Relaxed structures: Fd-3m Si(110) on C2221 Y3TaO7(100)

4 cells of Si(110) on 1 of Y3TaO7(100), with [1-10] along [001]; the film is strained by −3.3% and −3.6% in the plane and +2.3% along its normal. The learned potential PET-MAD placed the film on the substrate, for up to three pairs of terminations. DFT then relaxed up to 6 Å on each side of the interface, with the rest of the substrate held and the rest of the film rigid, and the same atoms of each slab alone.

The interface (H8O70Si96Ta10Y30), relaxed in r2SCAN+rVV10:
214
Lattice="7.4245 0 0 0 10.4666 0 0 0 56" pbc="T T F"
O 0.42 5.606 6.619
Y 1.814 3.13 6.831
O 3.754 4.044 6.906
Y 1.052 7.568 7.219
O 2.965 6.764 7.371
O 7.152 3.185 7.617
O 2.069 1.515 8.125
O 5.762 9.068 8.235
Ta 7.239 4.911 8.312
Ta 3.649 5.288 8.313
O 5.527 5.796 8.393
O 1.766 9.241 8.454
O 1.812 4.463 8.565
Y 3.766 0.016 8.73
O 5.461 1.24 8.716
Y 7.319 0.109 8.78
O 0.407 6.812 9.145
O 3.895 3.984 9.929
Y 5.636 7.655 9.895
O 3.588 6.558 10.006
Y 1.843 2.89 10.199
O 7.236 4.232 10.176
Y 5.59 2.62 10.354
Y 1.925 7.981 10.397
O 0.251 1.337 10.642
O 3.354 1.292 10.748
O 4.018 9.199 10.654
O 7.191 9.175 10.658
Y 3.76 5.263 11.918
Ta 3.712 0 12.147
Ta 0 0 12.162
O 5.568 0.704 12.155
O 5.568 3.781 12.155
O 1.856 3.882 12.155
O 5.568 6.585 12.155
O 1.856 6.686 12.155
O 1.856 9.762 12.155
Y 0 5.233 12.35
O 0.308 1.335 13.527
O 7.117 9.132 13.527
O 3.524 1.288 13.679
O 3.9 9.179 13.679
Y 5.622 2.433 13.89
Y 1.802 8.034 13.89
Y 1.91 2.801 14.146
Y 5.515 7.666 14.146
O 7.236 3.945 14.357
O 0.188 6.521 14.357
O 4.02 3.898 14.508
O 3.405 6.568 14.508
Y 3.712 0 15.686
O 5.568 1.351 15.881
O 1.856 1.453 15.881
O 1.856 4.529 15.881
Ta 0 5.233 15.888
Ta 3.712 5.233 15.873
O 5.568 5.938 15.881
O 5.568 9.014 15.881
O 1.856 9.116 15.881
Y 0 0 16.075
O 7.117 3.898 17.253
O 0.308 6.568 17.253
O 3.9 3.945 17.404
O 3.524 6.521 17.404
Y 1.802 2.801 17.615
Y 5.622 7.666 17.615
Y 5.515 2.433 17.871
Y 1.91 8.034 17.871
O 0.188 1.288 18.083
O 7.236 9.179 18.083
O 3.405 1.335 18.234
O 4.02 9.132 18.234
Y 3.712 5.233 19.411
Y 0.042 5.257 19.526
O 1.811 6.626 19.516
O 5.631 6.563 19.519
O 5.569 0.672 19.602
O 1.854 9.729 19.596
Ta 0.012 10.443 19.613
Ta 3.697 10.447 19.604
O 1.827 3.836 19.696
O 5.596 3.784 19.688
O 0.286 1.279 21.045
O 7.13 9.074 20.951
O 3.457 1.264 21.113
O 3.929 9.078 21.067
Y 5.573 2.335 21.331
Y 1.875 7.837 21.345
O 3.626 6.236 21.56
Y 5.572 7.567 21.569
O 0.131 6.308 21.776
Y 1.877 2.718 21.929
O 4.167 3.574 22.573
O 6.999 3.588 22.626
O 1.775 9.082 23.006
O 1.843 4.724 23.074
Y 3.561 10.338 23.069
O 5.54 1.141 23.194
Y 0.054 10.333 23.166
Ta 3.635 5.383 23.32
O 5.601 8.908 23.308
O 1.844 1.264 23.455
Ta 0.017 5.273 23.472
O 5.598 5.98 23.484
O 3.331 6.929 24.279
Y 5.356 2.846 24.483
O 0.664 6.496 24.878
O 3.716 4.252 25.088
Y 5.163 7.842 25.066
O 7.023 4.087 25.19
Si 1.331 6.165 26.425
Si 3.467 9.966 26.356
Si 6.923 9.991 26.391
Si 3.323 4.945 26.581
Si 5.169 1.035 26.697
Si 7.096 4.672 26.796
Si 1.495 0.48 26.923
Si 5.274 5.97 27.13
Si 1.455 7.453 28.446
Si 3.253 3.57 28.51
Si 3.303 8.836 28.478
Si 7.092 8.901 28.526
Si 1.524 2.045 28.64
Si 5.111 2.196 28.663
Si 7.076 3.362 28.665
Si 5.221 7.547 28.733
Si 3.297 4.826 30.513
Si 7.063 4.809 30.529
Si 1.463 6.217 30.495
Si 3.331 9.993 30.536
Si 1.504 0.884 30.642
Si 5.153 0.925 30.595
Si 5.185 6.172 30.598
Si 7.043 10.063 30.557
Si 1.471 2.206 32.529
Si 5.183 2.206 32.529
Si 3.328 3.56 32.529
Si 7.04 3.56 32.529
Si 1.471 7.44 32.529
Si 5.183 7.44 32.529
Si 3.328 8.794 32.529
Si 7.04 8.794 32.529
Si 1.472 0.944 34.494
Si 5.184 0.944 34.494
Si 3.327 4.823 34.494
Si 7.039 4.823 34.494
Si 1.472 6.177 34.494
Si 5.184 6.177 34.494
Si 3.327 10.056 34.494
Si 7.039 10.056 34.494
Si 1.471 2.206 36.459
Si 5.183 2.206 36.459
Si 3.328 3.56 36.459
Si 7.04 3.56 36.459
Si 1.471 7.44 36.459
Si 5.183 7.44 36.459
Si 3.328 8.794 36.459
Si 7.04 8.794 36.459
Si 1.472 0.944 38.425
Si 5.184 0.944 38.425
Si 3.327 4.823 38.425
Si 7.039 4.823 38.425
Si 1.472 6.177 38.425
Si 5.184 6.177 38.425
Si 3.327 10.056 38.425
Si 7.039 10.056 38.425
Si 1.471 2.206 40.39
Si 5.183 2.206 40.39
Si 3.328 3.56 40.39
Si 7.04 3.56 40.39
Si 1.471 7.44 40.39
Si 5.183 7.44 40.39
Si 3.328 8.794 40.39
Si 7.04 8.794 40.39
Si 1.472 0.944 42.355
Si 5.184 0.944 42.355
Si 3.327 4.823 42.355
Si 7.039 4.823 42.355
Si 1.472 6.177 42.355
Si 5.184 6.177 42.355
Si 3.327 10.056 42.355
Si 7.039 10.056 42.355
Si 1.473 2.21 44.311
Si 5.185 2.21 44.311
Si 3.329 3.561 44.312
Si 7.042 3.561 44.312
Si 1.473 7.444 44.311
Si 5.185 7.444 44.311
Si 3.329 8.794 44.312
Si 7.042 8.794 44.312
Si 1.476 0.955 46.272
Si 5.188 0.955 46.272
Si 3.332 4.824 46.27
Si 7.044 4.824 46.27
Si 1.476 6.188 46.272
Si 5.188 6.188 46.272
Si 3.332 10.057 46.27
Si 7.044 10.057 46.27
Si 1.476 2.214 48.235
Si 5.188 2.214 48.235
Si 3.333 3.57 48.234
Si 7.045 3.57 48.234
Si 1.476 7.447 48.235
Si 5.188 7.447 48.235
Si 3.333 8.803 48.234
Si 7.045 8.803 48.234
H 1.48 1.28 49.4
H 5.192 1.28 49.4
H 3.333 4.502 49.401
H 7.045 4.502 49.401
H 1.48 6.513 49.4
H 5.192 6.513 49.4
H 3.333 9.735 49.401
H 7.045 9.735 49.401

The strained slab of Fd-3m Si(110) alone (H8Si96), relaxed in r2SCAN+rVV10:
104
Lattice="7.4245 0 0 0 10.4666 0 0 0 38.4" pbc="T T F"
Si 1.742 1.388 7.657
Si 5.454 1.388 7.657
Si 3.603 4.373 7.66
Si 7.315 4.373 7.659
Si 3.613 0.263 8.466
Si 7.325 0.263 8.466
Si 1.762 5.5 8.466
Si 5.474 5.5 8.466
Si 1.182 2.14 9.901
Si 4.895 2.139 9.901
Si 3.038 3.62 9.902
Si 6.75 3.621 9.902
Si 1.599 7.412 9.864
Si 5.311 7.412 9.865
Si 3.455 8.818 9.864
Si 7.167 8.818 9.864
Si 1.461 0.924 11.892
Si 5.173 0.924 11.892
Si 3.317 4.837 11.893
Si 7.029 4.837 11.893
Si 1.475 6.212 11.897
Si 5.188 6.212 11.897
Si 3.331 10.015 11.898
Si 7.043 10.015 11.898
Si 1.46 2.202 13.871
Si 5.172 2.202 13.871
Si 3.317 3.556 13.871
Si 7.029 3.556 13.871
Si 1.46 7.436 13.871
Si 5.172 7.436 13.871
Si 3.317 8.79 13.871
Si 7.029 8.79 13.871
Si 1.461 0.94 15.836
Si 5.173 0.94 15.836
Si 3.316 4.819 15.836
Si 7.028 4.819 15.836
Si 1.461 6.173 15.836
Si 5.173 6.173 15.836
Si 3.316 10.052 15.836
Si 7.028 10.052 15.836
Si 1.46 2.202 17.802
Si 5.172 2.202 17.802
Si 3.317 3.556 17.802
Si 7.029 3.556 17.802
Si 1.46 7.436 17.802
Si 5.172 7.436 17.802
Si 3.317 8.79 17.802
Si 7.029 8.79 17.802
Si 1.461 0.94 19.767
Si 5.173 0.94 19.767
Si 3.316 4.819 19.767
Si 7.028 4.819 19.767
Si 1.461 6.173 19.767
Si 5.173 6.173 19.767
Si 3.316 10.052 19.767
Si 7.028 10.052 19.767
Si 1.46 2.202 21.732
Si 5.172 2.202 21.732
Si 3.317 3.556 21.732
Si 7.029 3.556 21.732
Si 1.46 7.436 21.732
Si 5.172 7.436 21.732
Si 3.317 8.79 21.732
Si 7.029 8.79 21.732
Si 1.461 0.94 23.697
Si 5.173 0.94 23.697
Si 3.316 4.819 23.697
Si 7.028 4.819 23.697
Si 1.461 6.173 23.697
Si 5.173 6.173 23.697
Si 3.316 10.052 23.697
Si 7.028 10.052 23.697
Si 1.462 2.206 25.653
Si 5.174 2.206 25.653
Si 3.318 3.557 25.654
Si 7.03 3.557 25.654
Si 1.462 7.44 25.653
Si 5.174 7.44 25.653
Si 3.318 8.79 25.654
Si 7.03 8.79 25.654
Si 1.465 0.951 27.614
Si 5.177 0.951 27.614
Si 3.32 4.82 27.612
Si 7.033 4.82 27.612
Si 1.465 6.184 27.614
Si 5.177 6.184 27.614
Si 3.32 10.053 27.612
Si 7.033 10.053 27.612
Si 1.465 2.21 29.577
Si 5.177 2.21 29.577
Si 3.321 3.566 29.576
Si 7.034 3.566 29.576
Si 1.465 7.443 29.577
Si 5.177 7.443 29.577
Si 3.321 8.8 29.576
Si 7.034 8.8 29.576
H 1.469 1.276 30.742
H 5.181 1.276 30.742
H 3.321 4.498 30.743
H 7.034 4.498 30.743
H 1.469 6.509 30.742
H 5.181 6.509 30.742
H 3.321 9.731 30.743
H 7.034 9.731 30.743

The interface (H8O70Si96Ta10Y30), relaxed in r2SCAN+rVV10:
214
Lattice="7.4245 0 0 0 10.4666 0 0 0 57.6" pbc="T T F"
O 3.774 9.032 7.234
Y 2.032 7.79 7.477
Y 5.387 7.5 7.591
O 3.511 6.337 7.729
O 0.135 6.504 7.661
O 4.539 3.683 8.239
O 1.843 4.64 9.133
O 5.846 8.801 9.108
O 1.893 1.14 9.246
Ta 3.817 4.973 9.178
O 1.731 8.833 9.249
Y 3.717 10.335 9.154
Ta 0.07 5.366 9.333
O 5.585 5.987 9.293
O 5.502 1.006 9.534
Y 7.42 10.43 9.657
O 7.055 3.767 10.218
Y 1.805 2.714 10.764
O 3.789 3.909 10.842
O 0.275 6.437 10.812
O 3.564 6.517 10.812
Y 5.551 7.633 11.024
Y 5.457 2.421 11.165
Y 1.97 7.976 11.295
O 3.978 9.224 11.442
O 0.203 1.313 11.502
O 7.219 9.139 11.515
O 3.346 1.372 11.711
Y 3.68 5.197 12.767
Ta 0 0 12.999
Ta 3.712 0 12.984
O 5.568 0.704 12.991
O 5.568 3.781 12.991
O 1.856 3.882 12.991
O 5.568 6.585 12.991
O 1.856 6.686 12.991
O 1.856 9.762 12.991
Y 0 5.233 13.186
O 0.308 1.335 14.364
O 7.117 9.132 14.364
O 3.524 1.288 14.515
O 3.9 9.179 14.515
Y 5.622 2.433 14.726
Y 1.802 8.034 14.726
Y 1.91 2.801 14.982
Y 5.515 7.666 14.982
O 7.236 3.945 15.193
O 0.188 6.521 15.193
O 4.02 3.898 15.345
O 3.405 6.568 15.345
Y 3.712 0 16.522
O 5.568 1.351 16.717
O 1.856 1.453 16.717
O 1.856 4.529 16.717
Ta 0 5.233 16.725
Ta 3.712 5.233 16.709
O 5.568 5.938 16.717
O 5.568 9.014 16.717
O 1.856 9.116 16.717
Y 0 0 16.912
O 7.117 3.898 18.089
O 0.308 6.568 18.089
O 3.9 3.945 18.241
O 3.524 6.521 18.241
Y 1.802 2.801 18.452
Y 5.622 7.666 18.452
Y 5.515 2.433 18.708
Y 1.91 8.034 18.708
O 0.188 1.288 18.919
O 7.236 9.179 18.919
O 3.405 1.335 19.07
O 4.02 9.132 19.07
Y 3.712 5.233 20.248
Ta 0.017 0 20.433
O 5.578 0.655 20.442
O 5.615 6.573 20.416
O 1.828 6.654 20.414
O 1.853 9.715 20.44
Ta 3.7 10.464 20.432
O 1.879 3.841 20.533
O 5.55 3.779 20.486
Y 0.024 5.184 20.671
O 0.345 1.331 21.778
O 3.477 1.274 21.928
O 3.928 9.138 21.934
O 7.179 9.172 21.924
Y 5.646 2.341 22.19
Y 1.838 7.955 22.162
Y 5.574 7.632 22.408
O 3.543 6.428 22.547
O 0.181 6.447 22.63
Y 1.885 2.714 22.666
O 7.206 3.854 22.835
O 4.069 3.653 23.071
O 5.635 1.053 23.876
Y 3.726 10.446 23.897
Ta 3.741 5.203 23.994
O 1.901 4.698 24.09
Y 0.017 10.389 24.055
O 1.825 1.199 24.194
Ta 0.025 5.193 24.25
O 5.576 5.877 24.218
O 5.465 8.83 24.231
O 1.927 8.932 24.15
O 0.302 6.777 25.371
O 3.513 6.81 25.49
O 7.245 4.19 25.91
Y 5.707 7.657 25.909
Y 1.831 8.11 26.128
O 7.306 9.326 26.233
Si 3.595 5.411 26.585
Si 5.444 1.302 27.359
Si 3.917 9.967 27.386
Si 7.3 4.706 27.497
Si 7.233 10.296 27.619
Si 1.963 0.58 27.991
Si 1.956 5.474 28.193
Si 5.249 5.54 28.189
Si 3.676 3.878 29.4
Si 5.36 2.184 29.519
Si 7.327 3.362 29.48
Si 3.607 8.82 29.478
Si 7.33 8.78 29.479
Si 1.929 2.235 29.584
Si 1.784 7.389 29.552
Si 5.445 7.399 29.591
Si 7.359 4.758 31.431
Si 1.805 0.932 31.529
Si 5.46 0.95 31.498
Si 3.63 4.843 31.526
Si 1.759 6.178 31.549
Si 3.636 10.02 31.505
Si 7.339 10.055 31.48
Si 5.514 6.162 31.565
Si 1.777 2.206 33.483
Si 5.489 2.206 33.483
Si 3.634 3.56 33.483
Si 7.346 3.56 33.483
Si 1.777 7.439 33.483
Si 5.489 7.439 33.483
Si 3.634 8.793 33.483
Si 7.346 8.793 33.483
Si 1.778 0.943 35.448
Si 5.49 0.943 35.448
Si 3.633 4.823 35.448
Si 7.345 4.823 35.448
Si 1.778 6.177 35.448
Si 5.49 6.177 35.448
Si 3.633 10.056 35.448
Si 7.345 10.056 35.448
Si 1.777 2.206 37.413
Si 5.489 2.206 37.413
Si 3.634 3.56 37.413
Si 7.346 3.56 37.413
Si 1.777 7.439 37.413
Si 5.489 7.439 37.413
Si 3.634 8.793 37.413
Si 7.346 8.793 37.413
Si 1.778 0.943 39.379
Si 5.49 0.943 39.379
Si 3.633 4.823 39.378
Si 7.345 4.823 39.378
Si 1.778 6.177 39.379
Si 5.49 6.177 39.379
Si 3.633 10.056 39.378
Si 7.345 10.056 39.378
Si 1.777 2.206 41.344
Si 5.489 2.206 41.344
Si 3.634 3.56 41.344
Si 7.346 3.56 41.344
Si 1.777 7.439 41.344
Si 5.489 7.439 41.344
Si 3.634 8.793 41.344
Si 7.346 8.793 41.344
Si 1.778 0.943 43.309
Si 5.49 0.943 43.309
Si 3.633 4.823 43.309
Si 7.345 4.823 43.309
Si 1.778 6.177 43.309
Si 5.49 6.177 43.309
Si 3.633 10.056 43.309
Si 7.345 10.056 43.309
Si 1.779 2.21 45.264
Si 5.491 2.21 45.264
Si 3.635 3.561 45.266
Si 7.348 3.561 45.266
Si 1.779 7.444 45.264
Si 5.491 7.444 45.264
Si 3.635 8.794 45.266
Si 7.348 8.794 45.266
Si 1.781 0.954 47.226
Si 5.494 0.954 47.226
Si 3.637 4.824 47.224
Si 7.35 4.824 47.224
Si 1.781 6.188 47.226
Si 5.494 6.188 47.226
Si 3.637 10.057 47.224
Si 7.35 10.057 47.224
Si 1.782 2.213 49.189
Si 5.494 2.213 49.189
Si 3.638 3.57 49.188
Si 7.351 3.57 49.188
Si 1.782 7.447 49.189
Si 5.494 7.447 49.189
Si 3.638 8.803 49.188
Si 7.351 8.803 49.188
H 1.786 1.279 50.354
H 5.498 1.279 50.354
H 3.639 4.502 50.355
H 7.351 4.502 50.355
H 1.786 6.513 50.354
H 5.498 6.513 50.354
H 3.639 9.735 50.355
H 7.351 9.735 50.355
